Relaxed surfaces of AuBiTe (C2/c)

Miller indices refer to the conventional cell with roughly a = 12.3 Å, b = 4.6 Å, c = 12.8 Å, beta = 106.5°. A slab's termination, or an adsorbate's site, needn't be the most stable one. Unless it was free, the lattice is the bulk crystal's, which may come from another functional.

A (110) slab (12 Au, 12 Bi and 12 Te atoms), relaxed in r2SCAN+rVV10:
36
Lattice="6.531 0 0 -3.1256 12.2561 0 0 0 26.0587" pbc="T T F"
Te 2.289 5.31 7.055
Au 2.633 2.725 7.645
Bi -0.546 8.184 7.821
Bi -0.001 12.237 7.795
Au -0.122 5.515 8.394
Te -2.688 11.488 8.634
Te -0.153 2.855 8.978
Au 3.611 8.836 9.097
Bi 3.87 6.079 9.414
Te 1.044 9.071 10.116
Bi 3.761 2.292 10.171
Au 0.992 11.798 10.34
Au 1.003 2.781 11.52
Te 0.873 5.521 11.522
Bi 1.417 0.039 11.858
Bi -2.091 8.561 12.182
Au 4.881 5.864 12.621
Te 2.099 11.716 12.838
Te 4.753 3.212 13.22
Au 1.97 9.063 13.438
Bi 2.411 6.367 13.877
Bi 2.029 2.633 14.201
Te -0.553 9.407 14.536
Au -0.683 12.147 14.539
Au -0.672 3.13 15.719
Bi 6.216 0.38 15.888
Te -0.724 5.857 15.943
Bi 2.981 8.849 16.645
Au 3.241 6.092 16.961
Te 0.474 12.073 17.081
Te 3.008 3.44 17.425
Au 0.442 9.413 17.665
Bi 0.866 6.744 18.238
Bi 0.322 2.69 18.264
Au -2.313 12.203 18.414
Te -1.969 9.618 19.004

A (010) slab (20 Au, 20 Bi and 20 Te atoms), relaxed in r2SCAN+rVV10:
60
Lattice="12.2344 0 0 3.6358 12.1897 0 0 0 25.6846" pbc="T T F"
Bi 2.386 7.064 7.369
Bi 15.302 11.22 7.369
Te 3.276 1.683 7.455
Te 10.777 4.412 7.455
Au 11.283 1.782 7.7
Au 2.77 4.313 7.7
Te 4.679 7.855 8.991
Te 13.009 10.429 8.991
Au 12.775 7.753 9.298
Au 4.913 10.531 9.298
Bi 1.162 1.102 9.411
Bi 12.89 4.993 9.411
Bi 8.495 7.194 9.437
Bi 9.193 11.091 9.437
Au 5.032 1.607 9.561
Au 9.02 4.488 9.561
Te 9.126 1.783 9.841
Te 4.926 4.312 9.841
Te 10.787 7.889 11.162
Te 6.901 10.396 11.162
Bi 6.864 1.161 11.601
Bi 7.189 4.934 11.601
Au 6.808 7.697 11.58
Au 10.88 10.588 11.58
Au 11.082 1.544 11.797
Au 2.971 4.551 11.797
Bi 2.525 7.287 11.752
Bi 15.163 10.998 11.752
Te 3.003 1.844 12.196
Te 11.049 4.251 12.196
Te 4.821 7.939 13.489
Te 12.867 10.346 13.489
Bi 0.707 1.192 13.933
Bi 13.345 4.903 13.933
Au 12.9 7.639 13.888
Au 4.788 10.646 13.888
Au 4.99 1.602 14.105
Au 9.062 4.493 14.105
Bi 8.682 7.256 14.084
Bi 9.006 11.028 14.084
Te 8.969 1.794 14.523
Te 5.084 4.301 14.523
Te 10.944 7.878 15.844
Te 6.744 10.407 15.844
Au 6.85 7.701 16.123
Au 10.838 10.583 16.123
Bi 6.677 1.099 16.247
Bi 7.376 4.996 16.247
Bi 2.98 7.197 16.273
Bi 14.708 11.087 16.273
Au 10.957 1.658 16.386
Au 3.095 4.436 16.386
Te 2.862 1.761 16.694
Te 11.191 4.334 16.694
Au 13.1 7.877 17.985
Au 4.588 10.408 17.985
Te 5.093 7.778 18.23
Te 12.595 10.507 18.23
Bi 0.568 0.969 18.316
Bi 13.484 5.126 18.316

A (111) slab (12 Au, 12 Bi and 12 Te atoms), relaxed in r2SCAN+rVV10 with the first 13 atoms held:
36
Lattice="6.531 0 0 1.8027 13.3975 0 0 0 27.2674" pbc="T T F"
Te 2.564 1.874 11.913
Bi 7.333 12.149 12.239
Bi 6.357 5.533 12.421
Te 3.171 8.899 12.628
Te 3.6 5.326 13.45
Bi 6.946 8.693 13.656
Bi 5.97 2.077 13.838
Te 4.208 12.351 14.164
Au 3.49 2.968 14.846
Au 0.853 6.254 14.948
Au 4.316 9.75 15.028
Au 8.21 13.036 15.13
Te 0.961 3.653 15.812
Te 4.425 7.856 8.478
Bi 1.522 3.982 8.581
Au 6.382 6.155 8.594
Te 5.334 3.53 9.586
Bi 1.001 0.273 9.991
Bi 2.121 7.005 10.016
Te 5.772 10.668 10.226
Au 5.096 1.201 10.98
Au 2.58 4.471 11.074
Au 5.875 8.03 11.086
Au 3.293 11.274 11.276
Bi 4.654 7.226 16.045
Bi 3.947 0.53 16.157
Te 1.434 10.622 16.414
Te 2.009 7.096 17.323
Bi 5.311 10.225 17.56
Bi 4.443 4.122 17.716
Te 1.166 0.522 18.431
Au 5.766 7.67 18.576
Au 5.338 1.668 18.734
Au 1.96 4.749 18.744
Bi 2.835 2.355 19.911
Te 6.06 5.34 19.88

A (112) slab (16 Au, 16 Bi and 16 Te atoms), relaxed in r2SCAN+rVV10:
48
Lattice="6.531 0 0 0.2001 15.6686 0 0 0 28.5882" pbc="T T F"
Te 2.868 12.932 7.995
Bi 0.575 3.33 8.141
Au 4.918 11.409 8.529
Te 3.933 0.504 8.989
Au 4.591 4.291 9.102
Te 2.247 5.498 9.081
Bi 6.576 9.31 9.163
Bi 0.595 12.623 9.77
Au 1.467 1.324 9.871
Te 3.817 9.144 10.2
Au 4.224 13.804 10.429
Bi 5.534 2.236 10.753
Bi 5.959 6.089 11.263
Au 1.021 10.461 11.476
Te 1.532 15.121 11.859
Au 3.501 7.185 12.074
Bi 4.658 11.669 12.284
Te 2.406 3.154 12.415
Te 0.989 8.093 12.827
Bi 5.234 15.031 12.765
Au 6.406 4.065 13.128
Te 2.032 11.883 13.585
Bi 3.929 5.156 13.912
Au 2.562 0.925 13.97
Au 5.732 13.025 14.619
Bi 4.366 8.794 14.676
Te 6.263 2.067 15.003
Au 1.888 9.885 15.461
Te 0.775 5.857 15.761
Bi 3.26 14.587 15.824
Te 5.889 10.796 16.173
Bi 3.637 2.28 16.304
Au 4.793 6.765 16.515
Te 0.431 14.497 16.729
Au 0.743 3.489 17.112
Bi 2.335 7.861 17.326
Bi 2.761 11.713 17.835
Au 4.07 0.146 18.159
Te 4.477 4.805 18.388
Au 0.296 12.626 18.717
Bi 1.169 1.326 18.818
Bi 1.718 4.64 19.425
Te 6.048 8.452 19.508
Au 3.704 9.658 19.486
Te 4.362 13.445 19.599
Au 3.376 2.541 20.059
Bi 1.188 10.619 20.448
Te 5.427 1.017 20.593
